Relaxed crystal structures

Cs2Pt (P-3m1), relaxed in r2SCAN:
{"group": "P-3m1", "cell": {"a": 5.268, "c": 5.741}, "sites": [["Pt", "1a", 0, 0, 0], ["Cs", "2d", "1/3", "2/3", 0.2574]]}

GeAt2 (P-3m1), relaxed in vdW-DF-cx:
{"group": "P-3m1", "cell": {"a": 4.292, "c": 6.969}, "sites": [["Ge", "1a", 0, 0, 0], ["At", "2d", "1/3", "2/3", 0.2609]]}

ZnAt2 (P-3m1), relaxed in r2SCAN:
{"group": "P-3m1", "cell": {"a": 4.193, "c": 7.225}, "sites": [["Zn", "1a", 0, 0, 0], ["At", "2d", "1/3", "2/3", 0.2334]]}

SnAt2 (P-3m1), relaxed in r2SCAN:
{"group": "P-3m1", "cell": {"a": 4.599, "c": 7.425}, "sites": [["Sn", "1a", 0, 0, 0], ["At", "2d", "1/3", "2/3", 0.26]]}

PbO2 (P-3m1), relaxed in vdW-DF-cx:
{"group": "P-3m1", "cell": {"a": 3.39, "c": 4.473}, "sites": [["Pb", "1a", 0, 0, 0], ["O", "2d", "1/3", "2/3", 0.2373]]}

HgP2 (P-3m1), relaxed in r2SCAN+rVV10:
{"group": "P-3m1", "cell": {"a": 3.263, "c": 7.432}, "sites": [["Hg", "1a", 0, 0, 0], ["P", "2d", "1/3", "2/3", 0.4174]]}
